Relaxed structures: C2/c Bi2Se3O10(100) on Fm-3m MgS(100)

2 cells of Bi2Se3O10(100) on 9 of MgS(100), with [01-1] along [011]; the film is strained by +4.8% and −3.2% in the plane and +0.7% along its normal. The learned potential PET-MAD placed the film on the substrate, for up to three pairs of terminations. DFT then relaxed up to 6 Å on each side of the interface, with the rest of the substrate held and the rest of the film rigid, and the same atoms of each slab alone.

The interface (24 Bi, 63 Mg, 120 O, 63 S and 36 Se atoms), relaxed in r2SCAN+rVV10:
306
Lattice="10.9889 0 0 0 10.9889 0 0 0 56" pbc="T T F"
S 1.83 1.828 7.346
S 5.493 1.828 7.346
S 9.156 1.828 7.346
S 1.83 5.491 7.346
S 5.493 5.491 7.346
S 9.156 5.491 7.346
S 1.83 9.153 7.346
S 5.493 9.153 7.346
S 9.156 9.153 7.346
Mg 3.66 -0.001 7.53
Mg 7.323 -0.001 7.53
Mg 10.986 -0.001 7.53
Mg 3.66 3.662 7.53
Mg 7.323 3.662 7.53
Mg 10.986 3.662 7.53
Mg 3.66 7.325 7.53
Mg 7.323 7.325 7.53
Mg 10.986 7.325 7.53
Mg 1.831 1.831 9.958
Mg 5.494 1.831 9.958
Mg 9.157 1.831 9.958
S -0.001 3.66 10.037
S 3.662 3.66 10.037
S 7.325 3.66 10.037
Mg 1.831 5.494 9.958
Mg 5.494 5.494 9.958
Mg 9.157 5.494 9.958
S -0.001 7.323 10.037
S 3.662 7.323 10.037
S 7.325 7.323 10.037
Mg 1.831 9.156 9.958
Mg 5.494 9.156 9.958
Mg 9.157 9.156 9.958
S -0.001 10.986 10.037
S 3.662 10.986 10.037
S 7.325 10.986 10.037
Mg 0 0 12.601
Mg 3.663 0 12.601
Mg 7.326 0 12.601
S 1.831 1.831 12.601
S 5.494 1.831 12.601
S 9.157 1.831 12.601
Mg 0 3.663 12.601
Mg 3.663 3.663 12.601
Mg 7.326 3.663 12.601
S 1.831 5.494 12.601
S 5.494 5.494 12.601
S 9.157 5.494 12.601
Mg 0 7.326 12.601
Mg 3.663 7.326 12.601
Mg 7.326 7.326 12.601
S 1.831 9.157 12.601
S 5.494 9.157 12.601
S 9.157 9.157 12.601
S 0 0 15.192
S 3.663 0 15.192
S 7.326 0 15.192
Mg 1.831 1.831 15.192
Mg 5.494 1.831 15.192
Mg 9.157 1.831 15.192
S 0 3.663 15.192
S 3.663 3.663 15.192
S 7.326 3.663 15.192
Mg 1.831 5.494 15.192
Mg 5.494 5.494 15.192
Mg 9.157 5.494 15.192
S 0 7.326 15.192
S 3.663 7.326 15.192
S 7.326 7.326 15.192
Mg 1.831 9.157 15.192
Mg 5.494 9.157 15.192
Mg 9.157 9.157 15.192
Mg 0 0 17.782
Mg 3.663 0 17.782
Mg 7.326 0 17.782
S 1.831 1.831 17.782
S 5.494 1.831 17.782
S 9.157 1.831 17.782
Mg 0 3.663 17.782
Mg 3.663 3.663 17.782
Mg 7.326 3.663 17.782
S 1.831 5.494 17.782
S 5.494 5.494 17.782
S 9.157 5.494 17.782
Mg 0 7.326 17.782
Mg 3.663 7.326 17.782
Mg 7.326 7.326 17.782
S 1.831 9.157 17.782
S 5.494 9.157 17.782
S 9.157 9.157 17.782
S -0.001 3.67 20.347
S 3.65 3.664 20.337
Mg 1.837 9.225 20.255
S 3.672 0.005 20.408
Mg 1.824 1.823 20.447
Mg 5.498 1.834 20.422
Mg 9.169 1.824 20.445
S 7.32 3.641 20.375
Mg 1.827 5.498 20.436
Mg 5.498 5.499 20.412
Mg 9.123 5.493 20.353
S 7.324 7.323 20.386
S 0.031 7.364 20.364
S 3.621 7.36 20.363
Mg 5.507 9.14 20.445
S 0.004 10.985 20.422
S 7.334 10.984 20.363
Mg 9.153 9.152 20.464
Mg 3.648 3.66 22.828
Mg 10.924 7.27 22.842
Mg 7.307 3.633 22.947
Mg 0.009 3.654 22.853
S 9.186 5.47 22.878
Mg 3.7 7.279 22.866
Mg 7.335 10.96 22.852
Mg 3.801 0.076 23.013
S 1.84 1.894 23.047
S 5.399 5.469 22.962
S 5.516 9.117 23.036
S 1.831 9.169 22.982
Mg 10.931 0.046 23.119
S 5.529 1.835 23.058
S 9.164 1.811 23.087
S 1.806 5.529 23.095
Mg 7.298 7.295 23.071
S 9.163 9.127 23.096
O 7.365 3.941 24.949
O 3.463 10.689 25.001
O 7.375 6.775 25.127
O 0.519 10.598 25.158
Se 2.059 9.83 25.257
Se 7.979 5.319 25.584
O 2.231 8.234 25.647
O 9.613 5.27 25.877
O 6.264 10.034 26.893
Se 5.891 1.837 26.981
O 0.814 4.42 27.015
O 2.088 10.354 27.036
O 5.08 3.328 27.078
Se 2.318 3.683 27.102
Se 0.454 7.244 27.118
Se 7.781 9.305 27.05
O 7.499 5.137 27.211
O 10.549 8.701 27.223
Bi 0.08 10.799 27.614
O 7.257 2.079 27.944
Bi 5.352 5.381 27.878
Bi 4.232 9.873 27.96
O 4.826 0.995 28.144
O 1.987 2.302 28.055
Bi 9.796 4.371 28.067
O 1.771 7.538 28.128
O 7.438 7.954 28.062
O 8.571 10.304 28.235
O 3.11 4.667 28.323
O 10.433 6.429 28.383
O 9.967 1.624 29.593
O 4.455 7.038 29.577
O 0.447 9.905 29.631
O 2.877 10.962 29.613
O 5.92 4.406 29.673
O 8.353 5.524 29.693
O 5.511 9.503 29.814
Bi 7.8 1.037 29.906
Bi 3.259 2.156 29.933
O 0.14 4.013 29.914
Bi 8.753 7.72 29.857
Bi 2.19 6.494 30.017
O 8.091 3.193 30.565
O 2.6 8.636 30.558
Se 7.27 4.652 30.731
Se 1.759 10.102 30.68
Se 10.765 2.624 30.818
O 6.766 7.396 30.824
Se 5.232 8.118 30.759
O 1.286 1.839 30.879
O 5.758 1.709 31.224
O 3.124 4.275 31.177
O 0.264 7.204 31.224
O 8.619 9.77 31.177
O 3.498 1.056 32.269
O 8.992 6.551 32.269
O 8.478 1.062 32.358
O 2.984 6.557 32.358
Se 5.11 1.007 32.578
Se 3.521 5.023 32.6
Se 10.605 6.502 32.578
Se 9.015 10.518 32.6
O 0.149 4.966 32.82
O 5.643 10.46 32.82
O 5.133 4.978 32.911
O 10.627 10.473 32.911
O 5.51 1.758 33.998
O 2.877 4.311 33.951
O 0.015 7.252 33.998
O 8.371 9.805 33.951
Se 1.322 1.327 34.413
O 0.418 2.756 34.408
Se 8.768 3.314 34.364
O 7.261 4.061 34.358
Se 6.817 6.821 34.413
O 5.913 8.251 34.408
Se 3.273 8.808 34.364
O 1.766 9.556 34.358
Bi 5.212 3.825 35.245
Bi 0.796 4.816 35.216
Bi 10.706 9.319 35.245
Bi 6.29 10.311 35.216
O 2.644 1.741 35.395
O 8.472 1.959 35.354
O 8.139 7.235 35.395
O 2.978 7.453 35.354
O 9.582 4.36 35.544
O 4.088 9.854 35.544
O 0.352 0.478 35.647
O 5.846 5.972 35.647
O 3.454 4.885 36.845
O 8.949 10.379 36.845
O 5.214 1.004 36.954
O 10.708 6.498 36.954
O 6.318 3.407 37.146
O 1.163 3.618 37.103
O 0.824 8.901 37.146
O 6.658 9.113 37.103
Bi 3.01 0.543 37.279
Bi 9.577 1.537 37.252
Bi 8.504 6.038 37.279
Bi 4.083 7.031 37.252
Se 6.022 2.052 38.136
O 3.39 2.604 38.092
Se 2.487 4.034 38.082
Se 0.528 7.546 38.136
O 8.884 8.099 38.092
Se 7.981 9.528 38.082
O 7.533 1.312 38.153
O 2.038 6.806 38.153
O 0.931 1.042 38.545
O 9.286 3.608 38.498
O 6.426 6.536 38.545
O 3.792 9.102 38.498
O 9.66 0.389 39.59
O 4.165 5.883 39.59
O 3.651 0.395 39.678
O 9.146 5.889 39.678
Se 0.283 0.34 39.898
Se 9.682 4.356 39.92
Se 5.778 5.834 39.898
Se 4.188 9.85 39.92
O 6.31 4.298 40.14
O 0.816 9.793 40.14
O 0.306 4.311 40.231
O 5.8 9.806 40.231
O 0.683 1.09 41.319
O 9.038 3.644 41.272
O 6.177 6.585 41.319
O 3.544 9.138 41.272
O 2.537 3.416 41.634
O 8.031 8.91 41.634
Se 4.067 2.671 41.718
Se 9.562 8.166 41.718
Se 7.527 0.665 41.776
O 6.715 2.132 41.84
Se 2.033 6.159 41.776
O 1.221 7.627 41.84
Bi 0.525 3.16 42.54
Bi 7.084 4.26 42.544
Bi 6.019 8.655 42.54
Bi 1.589 9.754 42.544
O 8.932 0.955 42.716
O 3.805 1.293 42.651
O 3.438 6.449 42.716
O 9.3 6.788 42.651
O 4.853 3.737 42.902
O 10.347 9.232 42.902
O 1.081 5.319 43.014
O 6.576 10.814 43.014
O 9.577 4.479 44.016
O 4.083 9.973 44.016
O 1.855 2.768 44.271
O 7.349 8.262 44.271
O 0.769 0.346 44.436
O 7.461 3.072 44.414
O 6.263 5.841 44.436
O 1.966 8.566 44.414
Bi 4.997 0.908 44.593
Bi 3.912 5.48 44.602
Bi 10.492 6.403 44.593
Bi 9.407 10.974 44.602
O 9.909 2.121 44.945
O 4.414 7.615 44.945
Se 8.874 3.442 45.265
Se 3.379 8.937 45.265
Se 1.525 1.584 45.45
Se 7.02 7.078 45.45
O 3.053 0.907 45.695
O 8.547 6.402 45.695
O 7.695 0.818 45.891
O 2.201 6.313 45.891
O 0.09 4.828 46.2
O 5.585 10.323 46.2
O 2.565 3.86 46.83
O 8.059 9.354 46.83
Se 1.566 5.141 46.971
Se 7.06 10.636 46.971
O 6.835 0.282 48.43
O 1.34 5.777 48.43

The strained slab of C2/c Bi2Se3O10(100) alone (24 Bi, 120 O and 36 Se atoms), relaxed in r2SCAN+rVV10:
180
Lattice="10.9889 0 0 0 10.9889 0 0 0 38.4" pbc="T T F"
O 7.929 5.299 7.019
O 2.435 10.796 7.019
Se 2.204 0.301 8.514
Se 7.699 5.793 8.514
O 1.153 1.53 8.774
O 6.649 7.022 8.774
O 3.669 0.614 9.316
O 9.165 6.106 9.315
O 7.1 4.549 9.525
O 1.604 10.045 9.524
O 0.738 4.544 9.771
O 6.232 10.039 9.771
Se 2.268 3.863 10.001
Se 7.762 9.357 10.001
Se 5.894 1.966 10.187
Se 0.398 7.46 10.187
O 4.851 3.296 10.487
O 10.345 8.79 10.487
Bi 5.402 5.411 10.839
Bi 10.896 10.906 10.839
Bi 9.789 4.524 10.88
Bi 4.294 10.019 10.879
O 7.301 2.359 11.044
O 3.047 5.11 10.987
O 1.806 7.854 11.044
O 8.541 10.605 10.987
O 1.941 2.708 11.212
O 7.435 8.203 11.212
O 5.194 0.961 11.455
O 10.688 6.456 11.455
O 2.693 0.097 12.429
O 8.187 5.591 12.429
O 9.936 1.696 12.542
O 4.441 7.191 12.541
O 10.964 4.144 12.833
O 5.848 4.462 12.755
O 5.47 9.639 12.832
O 0.353 9.957 12.755
Bi 7.711 1.168 12.899
Bi 3.258 2.262 12.922
Bi 2.217 6.662 12.899
Bi 8.753 7.757 12.921
O 8.062 3.282 13.639
O 2.566 8.777 13.638
Se 10.708 2.745 13.75
Se 7.25 4.756 13.682
Se 5.213 8.239 13.749
Se 1.755 10.251 13.682
O 1.255 2.006 13.838
O 6.749 7.501 13.837
O 3.107 4.325 14.137
O 8.602 9.82 14.137
O 5.741 1.759 14.185
O 0.247 7.254 14.185
O 3.481 1.106 15.229
O 8.976 6.601 15.229
O 8.461 1.112 15.318
O 2.967 6.607 15.318
Se 5.093 1.057 15.538
Se 10.588 6.551 15.538
Se 3.504 5.073 15.56
Se 8.998 10.568 15.56
O 0.132 5.016 15.78
O 5.626 10.51 15.78
O 5.116 5.028 15.871
O 10.61 10.523 15.871
O 2.86 4.361 16.912
O 8.354 9.855 16.912
O 5.493 1.808 16.959
O 10.987 7.302 16.959
Se 8.751 3.364 17.325
O 7.244 4.111 17.319
Se 3.256 8.858 17.325
O 1.749 9.606 17.319
Se 1.305 1.377 17.373
O 0.402 2.806 17.368
Se 6.8 6.871 17.373
O 5.896 8.301 17.368
Bi 5.195 3.875 18.206
Bi 0.779 4.866 18.176
Bi 10.689 9.369 18.206
Bi 6.274 10.361 18.176
O 8.455 2.009 18.315
O 2.961 7.503 18.315
O 2.628 1.791 18.355
O 8.122 7.285 18.355
O 9.566 4.41 18.504
O 4.071 9.904 18.504
O 0.335 0.528 18.608
O 5.83 6.022 18.608
O 3.437 4.935 19.805
O 8.932 10.429 19.805
O 5.197 1.054 19.915
O 10.691 6.548 19.915
O 6.301 3.457 20.107
O 1.147 3.668 20.063
O 0.807 8.951 20.107
O 6.641 9.163 20.063
Bi 2.993 0.593 20.24
Bi 9.56 1.587 20.213
Bi 8.487 6.088 20.24
Bi 4.066 7.081 20.213
Se 2.47 4.084 21.043
Se 7.964 9.578 21.043
O 7.516 1.362 21.113
Se 6.006 2.102 21.096
O 3.373 2.654 21.052
O 2.022 6.856 21.113
Se 0.511 7.596 21.096
O 8.867 8.149 21.052
O 0.914 1.092 21.505
O 9.269 3.658 21.458
O 6.409 6.586 21.505
O 3.775 9.152 21.458
O 3.634 0.445 22.639
O 9.643 0.439 22.55
O 4.149 5.933 22.55
O 9.129 5.939 22.639
Se 0.266 0.39 22.859
Se 9.665 4.406 22.881
Se 5.761 5.884 22.859
Se 4.171 9.9 22.881
O 6.293 4.348 23.101
O 0.799 9.843 23.101
O 0.289 4.361 23.192
O 5.783 9.855 23.192
O 9.021 3.693 24.232
O 3.527 9.188 24.232
O 0.666 1.14 24.279
O 6.16 6.635 24.279
O 2.52 3.466 24.595
O 8.014 8.96 24.595
Se 7.51 0.715 24.736
Se 4.05 2.721 24.678
Se 2.016 6.209 24.736
Se 9.545 8.216 24.678
O 6.698 2.183 24.8
O 1.204 7.677 24.8
Bi 0.508 3.21 25.5
Bi 7.067 4.31 25.504
Bi 6.002 8.705 25.5
Bi 1.572 9.804 25.504
O 3.788 1.343 25.612
O 9.283 6.838 25.612
O 8.915 1.005 25.677
O 3.421 6.499 25.677
O 4.836 3.787 25.863
O 10.33 9.282 25.863
O 1.064 5.369 25.975
O 6.559 10.864 25.975
O 9.56 4.529 26.977
O 4.066 10.023 26.977
O 1.838 2.818 27.232
O 7.332 8.312 27.232
O 0.752 0.396 27.396
O 7.444 3.122 27.375
O 6.246 5.891 27.396
O 1.949 8.616 27.375
Bi 9.39 0.036 27.562
Bi 4.98 0.958 27.554
Bi 3.896 5.53 27.562
Bi 10.475 6.453 27.554
O 9.892 2.171 27.905
O 4.397 7.665 27.905
Se 8.857 3.492 28.226
Se 3.362 8.986 28.226
Se 1.508 1.634 28.41
Se 7.003 7.128 28.41
O 3.036 0.957 28.655
O 8.53 6.452 28.655
O 7.678 0.868 28.851
O 2.184 6.363 28.851
O 0.073 4.878 29.16
O 5.568 10.373 29.16
O 2.548 3.91 29.79
O 8.042 9.404 29.79
Se 1.549 5.191 29.932
Se 7.043 10.686 29.932
O 6.818 0.333 31.39
O 1.323 5.827 31.39
